Relaxed point defects in AlIn2As3 (C2221)

Each is one defect in a periodic cell, named by the atoms that it adds and removes. Nearby atoms may have rearranged, and its site needn't be the most stable one. Unless it was free, the lattice is the bulk crystal's, which may come from another functional.

One interstitial H atom (Al8As24HIn16, charge +1), loosely relaxed in r2SCAN+rVV10:
49
Lattice="2.969 8.8902 5.938 2.969 -8.8902 5.938 11.8759 0 0" pbc="T T T"
H 1.659 -0.956 0.755
In 8.876 -1.467 1.48
Al 5.955 1.454 1.473
Al 11.765 1.492 1.529
In 3.313 -1.74 1.782
As 7.344 2.906 2.87
As 13.275 2.886 2.854
As 10.487 -0.012 2.97
As 4.636 0.073 3.038
As 7.33 -2.879 3.07
As 13.274 -2.911 3.101
In 8.878 -4.481 4.446
In 8.88 1.466 4.45
In 5.874 4.392 4.443
In 2.959 -4.525 4.49
Al 5.957 -1.428 4.493
Al 11.851 -1.414 4.455
In 2.911 1.474 4.474
In 11.851 4.39 4.454
As 4.493 -2.876 5.825
As 10.422 -2.868 5.814
As 7.509 5.949 5.798
As 13.384 6.009 5.826
As 10.244 -8.883 5.938
As 13.189 0 5.933
As 13.347 -5.985 6.049
As 7.285 0.014 5.955
As 4.492 2.879 6.044
As 10.446 2.856 6.036
As 7.473 -5.999 6.058
In 5.912 -4.391 7.416
In 11.829 -4.36 7.426
In 8.898 -1.452 7.417
In 14.798 -1.473 7.392
Al 5.921 1.431 7.422
Al 11.867 1.432 7.43
In 8.917 4.428 7.439
In 14.829 4.494 7.396
As 4.506 0.024 8.848
As 7.349 2.845 8.838
As 13.273 2.908 8.791
As 10.538 -0.027 8.908
As 7.338 -2.864 8.997
As 13.289 -2.885 9.012
Al 5.799 -1.458 10.28
Al 11.894 -1.432 10.399
In 8.971 1.444 10.391
In 14.801 1.477 10.376
As 7.049 0.124 11.723

One interstitial H atom (Al8As24HIn16, charge -1), loosely relaxed in r2SCAN+rVV10:
49
Lattice="2.969 8.8902 5.938 2.969 -8.8902 5.938 11.8759 0 0" pbc="T T T"
As 7.333 -0.01 0.014
Al 11.66 1.088 1.152
In 3.078 -1.505 1.527
In 8.892 -1.546 1.51
Al 5.981 1.416 1.49
As 13.178 2.724 2.718
As 7.363 2.893 2.891
As 10.495 -0.071 2.995
As 4.638 0.003 3.004
As 7.321 -2.921 3.104
As 13.312 -2.882 3.072
In 2.935 1.496 4.384
In 11.941 4.306 4.386
In 5.884 4.462 4.421
In 3.007 -4.465 4.456
In 8.936 -4.461 4.478
Al 5.954 -1.441 4.498
Al 11.886 -1.437 4.481
In 8.923 1.447 4.46
As 7.529 5.966 5.829
As 4.556 -2.905 5.874
As 10.447 -2.853 5.886
As 13.274 -0.01 5.926
As 13.393 5.919 5.864
H 13.742 8.869 5.94
As 13.414 -5.955 6.016
As 7.321 -0.014 5.958
As 10.49 2.85 6.035
As 4.525 2.869 6.012
As 7.539 -5.963 6.096
In 14.866 -1.481 7.429
Al 5.946 1.421 7.401
Al 11.906 1.395 7.408
In 8.931 4.434 7.415
In 14.867 4.447 7.432
In 5.922 -4.441 7.544
In 11.883 -4.39 7.451
In 8.838 -1.514 7.524
As 7.372 2.858 8.807
As 13.274 2.883 8.806
As 4.581 0.034 8.876
As 10.568 -0.033 8.898
As 13.338 -2.897 9.039
As 7.201 -2.787 9.152
Al 11.917 -1.438 10.417
In 9.042 1.523 10.367
In 14.859 1.487 10.382
Al 5.734 -1.153 10.71
As 7.56 -0.008 11.858

One interstitial H atom (Al8As24HIn16, atomic moments summing to 0.5 μB), loosely relaxed in r2SCAN+rVV10:
49
Lattice="2.969 8.8902 5.938 2.969 -8.8902 5.938 11.8759 0 0" pbc="T T T"
H 2.015 -0.811 0.757
Al 5.93 1.452 1.448
In 8.884 -1.454 1.479
Al 11.79 1.463 1.528
In 3.604 -2.113 2.082
As 7.329 2.892 2.847
As 13.256 2.9 2.855
As 7.327 -2.863 3.049
As 10.473 0.01 2.985
As 4.613 0.108 3.013
As 13.178 -2.881 3.095
In 8.866 -4.465 4.434
In 5.866 4.37 4.432
In 11.823 4.405 4.45
In 2.879 -4.492 4.465
Al 5.929 -1.395 4.45
Al 11.808 -1.413 4.482
In 2.907 1.481 4.458
In 8.852 1.472 4.46
As 7.488 5.973 5.694
As 4.484 -2.876 5.791
As 10.4 -2.877 5.845
As 13.374 6.002 5.83
As 13.195 -0.005 5.935
As 7.454 -5.989 6.033
As 7.272 -0.003 5.963
As 10.429 2.868 6.036
As 13.352 -6.018 6.057
As 4.477 2.873 6.057
In 5.889 -4.387 7.398
In 11.838 -4.373 7.431
In 8.874 -1.466 7.444
In 14.846 -1.463 7.39
Al 5.921 1.428 7.43
Al 11.851 1.428 7.411
In 8.874 4.491 7.386
In 14.802 4.479 7.412
As 7.317 2.894 8.806
As 13.25 2.887 8.796
As 4.539 0.019 8.892
As 10.506 0.004 8.893
As 7.307 -2.884 9.007
As 13.3 -2.861 8.978
Al 5.843 -1.459 10.345
Al 11.873 -1.425 10.345
In 8.911 1.488 10.358
In 14.788 1.464 10.384
As 7.133 0.102 11.768
As 13.191 -0.011 11.862
